Relaxed structures from a DFT study of an O vacancy near the interface of amorphous Al2O3 on amorphous InGaZnO4

They can include metastable forms and reference structures, such as a clean host or a free molecule. Learned potentials proposed many of the starting structures, and made any amorphous part.

A reaction's end (Al52Ga20H2In20O157Zn20), relaxed in HSE06:
271
Lattice="11 0 0 0 11 0 0 0 25.6374" pbc="T T T"
O 0.231 9.916 0.193
Ga 8.291 3.755 0.296
In 2.598 3.975 0.511
O 5.574 7.242 0.522
Zn 6.962 0.377 0.695
Zn 3.546 0.558 0.687
H 7.935 7.553 0.719
Ga 5.69 5.386 1.048
In 9.216 8.923 0.974
O 5.846 3.254 1.128
O 9.086 5.232 1.099
In 10.991 6.139 1.133
In 3.554 7.56 1.084
O 1.423 7.74 1.153
O 3.841 5.419 1.32
O 3.07 2.228 1.643
O 9.037 2.611 1.593
Zn 10.949 2.901 1.616
O 3.306 9.839 1.609
O 0.374 0.951 1.724
Zn 1.41 9.711 1.816
O 0.94 4.469 2.18
O 5.793 0.335 2.313
Ga 5.782 2.158 2.547
O 9.738 7.47 2.545
O 8.754 10.489 2.459
O 6.406 5.623 2.823
Zn 8.482 5.827 2.895
Ga 10.307 0.255 3.037
O 4.325 7.73 3.078
Ga 2.841 2.045 3.441
Zn 8.844 2.869 3.501
O 0.4 9.739 3.501
In 4.255 9.905 3.48
O 1.127 6.726 3.737
O 7.135 2.091 3.806
O 4.593 2.711 3.873
Zn 5.016 4.72 3.946
Ga 1.377 4.886 3.964
Ga 10.793 7.973 3.957
In 7.373 10.939 4.119
O 2.914 0.385 4.16
O 9.304 4.553 4.254
Zn 2.935 7.124 4.291
In 6.04 7.373 4.288
O 10.075 1.436 4.439
O 1.629 3.02 4.366
O 6.014 9.431 4.421
O 3.235 5.182 4.574
O 7.897 6.933 5.024
Zn 1.598 10.205 5.024
O 2.971 8.859 5.126
Ga 5.719 2.442 5.481
O 6.175 4.25 5.506
O 8.726 10.078 5.497
Zn 0.129 2.987 5.667
O 10.643 8.135 5.752
O 6.599 0.923 5.943
O 0.873 4.927 5.895
In 8.248 5.031 5.937
O 5.054 6.875 6.114
In 9.768 0.552 6.443
In 2.802 4.058 6.383
O 4.161 2.352 6.585
In 8.664 8.248 6.57
Zn 0.29 6.559 6.718
O 0.816 10.761 6.723
In 3.869 8.329 6.931
O 9.75 2.606 7.017
Zn 2.759 0.967 7.101
O 1.509 2.549 7.185
O 4.165 10.426 7.292
Zn 5.638 5.423 7.364
O 9.399 6.324 7.366
O 1.741 7.722 7.615
In 6.383 10.839 7.657
O 7.434 4.444 7.766
O 7.073 8.84 7.818
Ga 0.824 9.332 7.91
O 4.006 4.52 8.012
O 8.457 0.438 8.128
In 8.095 2.564 8.475
Ga 4.434 2.737 8.553
O 6.097 1.899 8.66
O 10.143 9.078 8.66
In 0.259 3.024 8.809
Zn 8.556 5.521 8.996
O 4.201 8.357 9.024
O 3.344 1.194 9.125
Ga 3.895 10.257 9.181
O 5.925 6.136 9.267
O 1.983 9.799 9.345
O 10.974 1.124 9.601
O 9.435 3.789 9.609
Zn 2.268 7.637 9.579
In 6.295 8.162 9.642
O 5.706 10.399 9.785
In 9.383 10.914 9.95
O 1.692 3.91 9.997
Ga 9.993 7.91 10.149
Zn 1.678 0.526 10.172
O 8.34 7.054 10.226
O 4.537 3.451 10.37
Ga 4.707 5.311 10.351
O 0.505 6.951 10.402
Zn 6.15 1.244 10.559
O 8.101 1.474 10.587
O 3.226 6.449 10.761
Ga 2.884 3.03 11.173
O 9.751 9.378 11.311
In 1.241 5.356 11.584
O 2.192 1.438 11.749
In 9.192 2.837 11.691
O 3.375 9.371 11.883
O 5.45 5.942 12.02
Zn 7.543 6.256 11.96
Ga 4.226 7.529 11.994
O 5.888 8.498 11.956
O 10.94 3.729 12.163
O 5.275 1.222 12.252
O 8.13 4.503 12.402
Zn 4.995 10.339 12.423
O 2.858 4.275 12.496
O 10.158 1.163 12.841
Ga 0.983 1.307 13.121
Ga 9.79 8.911 13.097
O 8.29 7.738 13.207
Zn 4.361 4.909 13.434
O 0.545 8.264 13.443
Ga 2.278 9.119 13.361
O 3.272 7.347 13.529
Ga 5.94 2.043 13.718
O 0.627 5.587 13.665
O 7.79 2.192 13.834
Ga 6.683 8.428 13.765
Al 0.003 3.99 13.909
O 5.877 3.848 14.024
O 1.524 10.763 13.957
Al 7.766 4.056 14.069
O 6.245 10.176 14.086
O 1.035 2.644 14.358
O 9.478 9.918 14.578
Al 0.66 6.96 14.666
In 9.299 1.045 14.802
O 9.486 3.881 14.846
O 7.469 5.563 15.054
O 3.086 9.215 15.131
O 5.744 7.597 15.224
Al 3.649 7.496 15.342
O 5.316 1.441 15.396
O 4.134 5.687 15.366
O 10.201 7.213 15.602
Al 1.933 10.425 15.7
Al 6.185 10.919 15.685
Al 5.833 5.662 15.837
O 1.98 6.752 15.77
O 3.071 3.394 15.89
Al 9.82 8.951 16.028
Al 1.386 2.529 16.128
Al 2.49 5.047 16.145
Al 8.644 6.464 16.067
O 7.828 0.282 16.235
O 2.221 0.997 16.334
O 10.522 1.876 16.401
O 0.703 4.263 16.417
O 8.193 8.222 16.371
O 0.437 9.647 16.401
Al 4.588 2.734 16.451
Al 9.837 3.563 16.679
O 5.743 4.075 16.795
O 5.526 9.74 16.802
Al 6.509 8.203 16.931
O 8.075 2.784 17.222
O 8.921 5.122 17.216
O 3.961 7.667 17.3
O 6.647 6.375 17.368
Al 7.283 4.288 17.629
O 2.704 10.14 17.7
Al 7.905 1.136 17.781
O 2.587 5.224 17.912
Al 4.186 9.311 17.855
O 4.275 1.891 17.957
O 1.518 2.527 18.129
Al 0.954 9.557 18.113
Al 2.609 1.026 18.176
Al 2.742 6.892 18.352
O 10.275 3.47 18.533
Al 1.105 4.315 18.489
O 1.356 7.924 18.59
O 10.182 9.074 18.621
O 6.489 0.523 18.652
Al 10.89 1.787 18.746
O 6.74 8.484 18.711
O 9.329 0.806 18.765
O 0.855 0.178 18.867
O 0.084 5.734 18.9
Al 7.188 6.77 19.144
Al 9.434 5.016 19.224
O 7.45 4.711 19.337
Al 10.661 7.416 19.296
O 8.919 6.803 19.357
Al 5.105 1.477 19.488
O 4.553 9.331 19.634
Al 9.477 10.304 19.677
Al 6.381 9.95 19.79
O 3.306 0.837 19.923
O 3.453 6.776 19.969
O 1.817 4.264 20.31
O 5.935 6.369 20.339
O 0.451 1.873 20.521
O 5.973 2.78 20.451
O 7.988 10.166 20.517
Al 1.005 0.161 20.739
Al 6.139 4.606 20.779
Al 4.854 7.75 20.765
O 2.054 9.697 20.848
O 5.554 0.328 20.877
O 9.755 4.653 20.95
Al 2.949 5.448 20.999
O 0.073 7.443 21.034
Al 3.761 10.416 20.982
O 10.436 10.398 21.105
Al 1.333 3.005 21.453
O 6.21 8.764 21.454
O 4.356 4.534 21.579
Al 0.103 5.67 21.745
Al 1.697 8.11 21.72
Al 6.571 1.65 21.817
O 3.63 8.29 22.021
O 1.849 6.27 22.11
Al 7.574 9.621 22.146
O 8.232 2.359 22.222
O 7.172 4.887 22.307
Al 8.829 4.188 22.381
O 2.697 2.433 22.493
O 1.063 0.356 22.568
O 0.498 3.981 22.63
O 3.894 10.917 22.788
Al 4.132 3.38 22.901
Al 10.576 10.327 22.875
O 6.981 0.131 22.98
O 9.866 5.988 23.043
O 9.05 9.09 22.981
O 5.601 2.43 23.115
Al 2.504 0.847 23.331
O 0.593 8.711 23.253
Al 9.997 7.662 23.443
O 4.978 6.418 23.477
Al 6.538 5.809 23.693
Al 4.183 7.929 23.653
Al 8.682 1.76 23.837
Al 5.384 10.8 23.771
O 9.984 0.583 24.129
O 9.314 3.577 24.144
H 7.417 7.228 24.066
O 5.435 9.094 24.238
Al 0.105 3.943 24.315
O 4.054 3.509 24.667
O 2.821 8.122 24.735
O 2.134 0.565 24.985
Al 5.668 2.632 25
O 7.48 2.05 25.128
O 6.747 4.772 25.135
Al 1.069 8.427 25.079
O 5.17 0.837 25.207
O 1.042 5.12 25.207
O 10.381 7.613 25.184
O 0.516 2.572 25.334
Al 6.683 8.296 25.318
Al 0.413 0.75 25.498
O 7.593 9.786 25.584

A reaction's end (Al52Ga20H2In20O157Zn20), relaxed in r2SCAN:
271
Lattice="11 0 0 0 11 0 0 0 25.6374" pbc="T T T"
O 7.605 9.45 0.12
O 0.279 9.888 0.231
Ga 8.322 3.726 0.318
In 2.599 3.961 0.508
O 5.774 7.212 0.641
Zn 6.923 0.179 0.667
Zn 3.545 0.528 0.685
In 9.406 9.056 1.039
Ga 5.734 5.318 1.073
O 8.993 5.306 1.097
In 3.619 7.538 1.069
O 1.412 7.698 1.106
O 5.864 3.223 1.168
In 10.967 6.127 1.166
O 3.876 5.412 1.288
O 3.088 2.199 1.641
O 9.107 2.643 1.616
Zn 0.014 2.865 1.644
O 3.347 9.8 1.605
O 0.405 0.935 1.738
Zn 1.464 9.618 1.835
O 0.959 4.452 2.173
H 6.878 8.072 2.159
O 5.83 0.256 2.35
O 9.688 7.509 2.529
O 8.784 10.553 2.467
Ga 5.821 2.097 2.561
H 7.366 8.363 2.657
O 6.413 5.548 2.865
Zn 8.456 5.792 2.952
Ga 10.357 0.274 3.085
O 4.341 7.703 3.091
Ga 2.858 2.018 3.442
Zn 8.869 2.862 3.518
O 0.405 9.708 3.493
In 4.27 9.876 3.511
O 1.087 6.704 3.692
O 7.177 2.061 3.811
O 4.617 2.664 3.882
Zn 5.02 4.686 3.965
Ga 1.36 4.862 3.967
Ga 10.76 7.956 3.973
O 2.9 0.355 4.162
In 7.37 10.905 4.159
O 9.355 4.544 4.264
Zn 2.907 7.103 4.263
O 1.638 2.996 4.362
In 6.038 7.344 4.356
O 10.111 1.446 4.484
O 3.229 5.168 4.549
O 5.971 9.426 4.596
O 7.929 6.897 5.041
Zn 1.592 10.179 5.037
O 2.947 8.818 5.126
Ga 5.722 2.421 5.509
O 6.185 4.225 5.531
O 8.771 10.048 5.492
Zn 0.128 2.947 5.662
O 10.665 8.103 5.771
O 0.865 4.905 5.89
O 6.641 0.927 5.975
In 8.285 4.982 5.977
O 5.031 6.809 6.147
In 2.802 4.041 6.377
In 9.761 0.546 6.496
O 4.144 2.32 6.582
In 8.689 8.232 6.627
Zn 0.299 6.521 6.746
O 0.821 10.743 6.729
In 3.864 8.297 6.942
O 9.715 2.634 7.02
Zn 2.732 0.927 7.098
O 1.493 2.523 7.175
O 4.136 10.398 7.312
Zn 5.646 5.385 7.388
O 9.421 6.282 7.404
O 1.742 7.678 7.617
In 6.348 10.813 7.668
O 7.422 4.433 7.806
O 7.036 8.804 7.807
Ga 0.806 9.29 7.897
O 3.991 4.5 8.032
O 8.432 0.408 8.161
In 8.074 2.549 8.513
Ga 4.399 2.709 8.558
O 10.104 9.026 8.604
O 6.063 1.876 8.651
In 0.241 3.043 8.797
Zn 8.539 5.508 9.04
O 3.315 1.167 9.117
O 4.184 8.324 9.053
Ga 3.864 10.219 9.223
O 5.918 6.108 9.275
O 1.941 9.761 9.347
O 10.939 1.106 9.522
O 9.435 3.8 9.647
Zn 2.246 7.595 9.584
In 6.296 8.143 9.661
O 5.686 10.388 9.812
O 1.685 3.893 10.009
In 9.344 10.939 10.019
Zn 1.635 0.516 10.113
Ga 9.98 7.895 10.128
O 8.312 7.063 10.229
Ga 4.687 5.28 10.344
O 4.531 3.415 10.385
O 0.481 6.917 10.377
Zn 6.096 1.266 10.555
O 8.047 1.517 10.59
O 3.196 6.403 10.766
Ga 2.874 3.002 11.193
O 9.756 9.363 11.295
In 1.197 5.32 11.6
O 2.175 1.393 11.697
In 9.185 2.853 11.724
O 3.387 9.361 11.814
O 5.433 5.925 12.02
Zn 7.525 6.281 11.97
Ga 4.222 7.507 11.969
O 5.897 8.48 11.957
O 5.208 1.219 12.236
O 10.956 3.67 12.263
O 8.116 4.537 12.393
Zn 5.006 10.323 12.379
O 2.833 4.23 12.537
O 10.109 1.052 12.738
Ga 0.928 1.264 13.029
Ga 9.798 8.943 13.099
O 8.306 7.752 13.214
Ga 2.292 9.123 13.312
Zn 4.349 4.892 13.43
O 0.548 8.281 13.408
O 3.259 7.362 13.504
O 0.587 5.614 13.64
Ga 5.927 2.034 13.68
O 7.782 2.181 13.753
Ga 6.694 8.438 13.764
O 1.53 10.753 13.9
O 5.87 3.839 14.017
Al 0.062 3.994 14.055
Al 7.749 4.061 14.052
O 6.254 10.193 14.059
O 0.979 2.504 14.338
Al 0.653 6.99 14.641
O 9.491 9.94 14.593
In 9.312 1.073 14.773
O 9.436 3.801 14.838
O 7.471 5.585 15.031
O 3.122 9.245 15.101
O 5.741 7.614 15.219
O 4.13 5.704 15.339
Al 3.65 7.518 15.32
O 5.319 1.453 15.371
O 10.213 7.246 15.607
Al 1.95 10.449 15.639
O 1.98 6.786 15.741
Al 6.189 10.934 15.663
O 3.074 3.409 15.827
Al 5.832 5.696 15.82
Al 8.651 6.497 16.041
Al 1.409 2.526 16.08
O 0.668 4.271 16.079
Al 2.454 5.058 16.079
Al 9.835 8.984 16.062
O 7.83 0.316 16.216
O 2.251 1.004 16.31
Al 4.601 2.768 16.403
O 8.191 8.251 16.357
O 0.475 9.676 16.371
O 10.534 1.876 16.475
Al 9.824 3.58 16.663
O 5.75 4.108 16.771
O 5.535 9.759 16.793
Al 6.516 8.224 16.929
O 8.077 2.814 17.239
O 8.932 5.152 17.19
O 3.963 7.672 17.292
O 6.651 6.396 17.364
Al 7.284 4.329 17.622
O 2.733 10.176 17.709
Al 7.903 1.157 17.77
Al 4.192 9.32 17.844
O 4.299 1.948 17.923
O 2.525 5.217 17.852
Al 2.639 1.066 18.145
O 1.541 2.587 18.064
Al 0.99 9.595 18.083
Al 2.735 6.882 18.332
O 10.32 3.522 18.501
O 6.486 0.549 18.645
Al 10.885 1.797 18.643
Al 1.161 4.313 18.644
O 1.38 7.96 18.568
O 10.189 9.103 18.555
O 6.741 8.508 18.712
O 0.865 0.212 18.844
O 9.321 0.821 18.761
O 0.127 5.757 18.893
Al 7.208 6.794 19.142
Al 9.464 5.057 19.212
O 7.471 4.75 19.333
O 8.946 6.844 19.325
Al 10.699 7.448 19.275
Al 5.119 1.533 19.466
O 4.549 9.36 19.632
Al 9.48 10.306 19.657
Al 6.38 9.981 19.785
O 3.341 0.913 19.887
O 3.46 6.74 19.945
O 1.895 4.241 20.347
O 5.957 6.402 20.353
O 0.441 1.927 20.457
O 5.975 2.828 20.462
O 7.991 10.179 20.507
Al 0.961 0.208 20.733
Al 4.843 7.773 20.733
Al 6.162 4.645 20.8
O 5.572 0.371 20.876
O 9.774 4.729 20.945
O 2.073 9.774 20.861
Al 3.758 10.499 20.939
O 0.101 7.496 21.006
Al 2.942 5.486 21.07
O 10.434 10.366 21.099
Al 1.292 3.014 21.485
O 6.189 8.799 21.456
O 4.382 4.62 21.688
Al 6.605 1.673 21.808
Al 0.024 5.819 21.836
Al 1.664 8.181 21.777
O 3.612 8.216 22.008
Al 7.587 9.622 22.132
O 8.272 2.344 22.241
O 1.806 6.284 22.164
O 7.206 4.849 22.307
Al 8.893 4.178 22.392
O 0.99 0.477 22.545
O 2.687 2.469 22.518
O 0.413 3.985 22.643
O 3.869 10.942 22.755
Al 4.149 3.373 22.926
Al 10.601 10.222 22.886
O 7.012 0.128 22.998
O 9.025 9.034 23.002
O 5.605 2.376 23.13
O 9.724 5.942 23.109
Al 2.465 0.854 23.312
O 0.784 8.865 23.278
Al 4.182 7.968 23.63
Al 6.727 5.809 23.729
O 5.219 6.592 23.652
Al 5.364 10.873 23.729
Al 9.13 7.424 23.836
Al 8.69 1.695 23.863
O 9.987 0.504 24.188
O 9.322 3.516 24.21
O 5.396 9.171 24.231
Al 0.107 3.904 24.343
O 4.085 3.496 24.691
O 2.859 8.051 24.757
O 2.152 0.513 24.971
Al 5.72 2.632 25.031
Al 1.052 8.374 25.001
O 6.751 4.644 25.111
Al 6.612 8.151 25.061
O 5.195 0.814 25.24
O 7.502 1.946 25.18
O 1.008 5.127 25.211
O 10.25 7.636 25.223
O 0.589 2.547 25.346
Al 0.44 0.719 25.504

A reaction's end (Al52Ga20H2In20O157Zn20), relaxed in r2SCAN:
271
Lattice="11 0 0 0 11 0 0 0 25.6374" pbc="T T T"
O 0.246 9.928 0.212
Ga 8.29 3.758 0.309
In 2.585 3.966 0.521
O 5.579 7.232 0.543
Zn 7.032 0.4 0.748
Zn 3.56 0.546 0.702
H 7.934 7.565 0.745
In 9.226 8.938 0.982
O 5.855 3.26 1.134
O 9.084 5.229 1.132
Ga 5.696 5.373 1.06
In 3.556 7.55 1.108
In 10.992 6.15 1.166
O 1.423 7.753 1.179
O 3.844 5.402 1.359
O 9.036 2.586 1.591
Zn 10.941 2.911 1.645
O 3.313 9.838 1.625
O 0.393 0.968 1.746
O 3.099 2.216 1.653
Zn 1.418 9.714 1.845
O 0.949 4.465 2.185
O 5.81 0.332 2.344
O 8.738 10.536 2.433
Ga 5.767 2.167 2.556
O 9.725 7.487 2.571
O 6.42 5.611 2.835
Zn 8.483 5.843 2.928
Ga 10.303 0.271 3.044
O 4.328 7.724 3.103
Ga 2.834 2.048 3.448
Zn 8.844 2.892 3.492
O 0.387 9.749 3.515
In 4.26 9.903 3.509
O 1.111 6.729 3.741
O 7.133 2.131 3.812
O 4.582 2.727 3.886
Zn 5.001 4.738 3.942
Ga 1.358 4.887 3.977
Ga 10.781 7.983 3.99
In 7.367 10.954 4.125
O 2.913 0.395 4.189
O 9.354 4.555 4.257
Zn 2.922 7.127 4.307
In 6.057 7.361 4.304
O 10.063 1.454 4.445
O 1.614 3.018 4.369
O 6.016 9.429 4.48
O 3.223 5.189 4.58
O 7.934 6.921 5.024
Zn 1.59 10.22 5.033
O 2.954 8.863 5.134
Ga 5.723 2.46 5.484
O 6.171 4.274 5.511
O 8.747 10.065 5.472
Zn 0.112 2.979 5.655
O 10.669 8.146 5.794
O 6.607 0.938 5.946
O 0.857 4.922 5.911
In 8.277 5.006 5.955
O 5.05 6.858 6.122
In 9.76 0.558 6.447
In 2.796 4.066 6.398
O 4.156 2.355 6.589
In 8.672 8.254 6.602
Zn 0.289 6.544 6.746
O 0.814 10.77 6.73
In 3.87 8.32 6.942
O 9.725 2.635 7.009
Zn 2.741 0.955 7.093
O 1.497 2.534 7.175
O 4.142 10.427 7.309
Zn 5.646 5.415 7.355
O 9.403 6.31 7.395
O 1.745 7.697 7.616
In 6.35 10.837 7.655
O 7.416 4.436 7.781
O 7.039 8.831 7.808
Ga 0.804 9.306 7.879
O 4.006 4.532 8.045
O 8.438 0.423 8.12
In 8.079 2.554 8.485
O 6.075 1.88 8.648
Ga 4.417 2.727 8.551
O 10.11 9.053 8.621
In 0.247 3.048 8.799
Zn 8.518 5.518 9.018
O 4.184 8.349 9.05
O 3.318 1.191 9.131
Ga 3.867 10.249 9.215
O 5.93 6.13 9.254
O 1.942 9.785 9.338
O 10.936 1.135 9.58
O 9.421 3.802 9.621
Zn 2.254 7.636 9.582
In 6.296 8.164 9.659
O 5.686 10.402 9.813
O 1.718 3.896 9.983
In 9.353 10.908 9.955
Zn 1.634 0.522 10.142
Ga 9.985 7.894 10.127
O 8.318 7.063 10.226
Ga 4.692 5.291 10.31
O 4.559 3.422 10.376
O 0.497 6.935 10.377
Zn 6.106 1.27 10.557
O 8.06 1.478 10.577
O 3.204 6.42 10.751
Ga 2.897 2.995 11.17
O 9.762 9.366 11.293
In 1.256 5.343 11.571
O 2.186 1.404 11.724
In 9.182 2.831 11.679
O 3.379 9.365 11.833
O 5.44 5.928 11.997
Zn 7.522 6.258 11.953
Ga 4.226 7.51 11.971
O 5.893 8.489 11.953
O 5.228 1.223 12.246
O 10.948 3.707 12.15
O 8.13 4.516 12.389
Zn 5.007 10.329 12.38
O 2.858 4.234 12.505
O 10.142 1.126 12.795
Ga 0.966 1.293 13.086
Ga 9.797 8.907 13.081
O 8.299 7.726 13.2
Ga 2.285 9.123 13.326
Zn 4.36 4.896 13.418
O 0.553 8.257 13.413
O 3.265 7.345 13.506
Ga 5.931 2.038 13.7
O 0.642 5.575 13.658
O 7.787 2.187 13.8
Ga 6.693 8.427 13.759
Al 0.005 3.982 13.898
O 1.515 10.756 13.933
O 5.875 3.844 14.011
Al 7.761 4.057 14.053
O 6.255 10.182 14.062
O 1.016 2.615 14.342
Al 0.669 6.961 14.646
O 9.481 9.912 14.564
In 9.303 1.041 14.784
O 9.481 3.868 14.831
O 7.467 5.568 15.038
O 3.103 9.225 15.105
O 5.74 7.602 15.214
O 4.134 5.689 15.345
Al 3.657 7.504 15.323
O 5.319 1.44 15.386
O 10.213 7.214 15.589
Al 1.939 10.427 15.674
Al 6.189 10.918 15.668
Al 5.832 5.669 15.829
O 1.985 6.764 15.758
O 3.069 3.394 15.867
Al 8.656 6.463 16.043
Al 9.824 8.954 16.024
Al 1.389 2.523 16.111
Al 2.488 5.05 16.123
O 7.835 0.272 16.226
O 2.231 0.995 16.319
O 10.526 1.869 16.405
Al 4.589 2.736 16.436
O 0.7 4.261 16.39
O 8.196 8.219 16.355
O 0.447 9.652 16.386
Al 9.837 3.562 16.669
O 5.74 4.079 16.784
O 5.53 9.744 16.793
Al 6.516 8.208 16.926
O 8.072 2.781 17.208
O 8.919 5.124 17.201
O 3.969 7.669 17.292
O 6.638 6.381 17.366
Al 7.281 4.287 17.623
O 2.714 10.143 17.698
Al 7.907 1.132 17.772
O 4.279 1.898 17.948
O 2.593 5.222 17.895
Al 4.194 9.312 17.854
O 1.524 2.529 18.119
Al 0.962 9.561 18.101
Al 2.615 1.027 18.168
Al 2.749 6.891 18.343
O 10.275 3.47 18.526
Al 1.115 4.315 18.488
O 6.49 0.522 18.648
O 1.362 7.926 18.577
O 10.182 9.077 18.608
Al 10.89 1.785 18.74
O 6.76 8.498 18.706
O 9.328 0.806 18.767
O 0.861 0.179 18.863
O 0.088 5.735 18.882
Al 7.193 6.779 19.139
Al 9.439 5.015 19.222
O 7.458 4.708 19.333
Al 10.67 7.417 19.285
O 8.925 6.806 19.358
Al 5.11 1.487 19.483
O 4.561 9.33 19.637
Al 9.478 10.3 19.678
Al 6.389 9.956 19.789
O 3.307 0.847 19.924
O 3.45 6.778 19.968
O 1.82 4.264 20.308
O 5.938 6.373 20.333
O 0.45 1.876 20.52
O 5.982 2.781 20.451
O 7.991 10.173 20.529
Al 1.014 0.163 20.737
Al 6.146 4.609 20.775
Al 4.854 7.751 20.77
O 5.556 0.33 20.877
O 9.765 4.655 20.95
O 2.068 9.7 20.852
Al 2.952 5.449 21.002
O 0.089 7.443 21.024
Al 3.773 10.429 20.987
O 10.447 10.392 21.105
Al 1.335 3.005 21.458
O 6.214 8.757 21.465
O 4.364 4.54 21.577
Al 1.707 8.112 21.728
Al 6.575 1.647 21.825
Al 0.108 5.675 21.754
O 3.634 8.277 22.035
O 1.856 6.266 22.124
O 8.242 2.354 22.229
Al 7.576 9.619 22.158
O 7.181 4.888 22.304
Al 8.836 4.181 22.381
O 2.707 2.438 22.495
O 1.074 0.362 22.571
O 0.5 3.98 22.64
O 3.907 10.916 22.801
Al 4.137 3.393 22.91
Al 10.586 10.332 22.88
O 6.98 0.129 22.992
O 9.055 9.098 22.995
O 5.609 2.44 23.122
O 9.87 5.993 23.052
Al 2.517 0.852 23.34
O 0.598 8.712 23.264
O 4.979 6.398 23.497
Al 9.993 7.665 23.465
Al 6.553 5.809 23.697
Al 4.185 7.914 23.668
Al 8.691 1.76 23.849
Al 5.391 10.789 23.803
O 10.002 0.59 24.146
H 7.418 7.232 24.082
O 9.32 3.579 24.157
Al 0.11 3.962 24.329
O 5.435 9.08 24.259
O 4.056 3.512 24.679
O 2.823 8.117 24.75
O 2.147 0.572 24.998
Al 5.669 2.622 25.009
O 7.485 2.044 25.14
O 6.763 4.774 25.139
Al 1.076 8.431 25.095
O 5.178 0.835 25.231
O 1.041 5.156 25.211
O 10.38 7.621 25.205
Al 6.688 8.299 25.344
O 0.542 2.595 25.358
Al 0.43 0.763 25.517
O 7.593 9.801 25.586
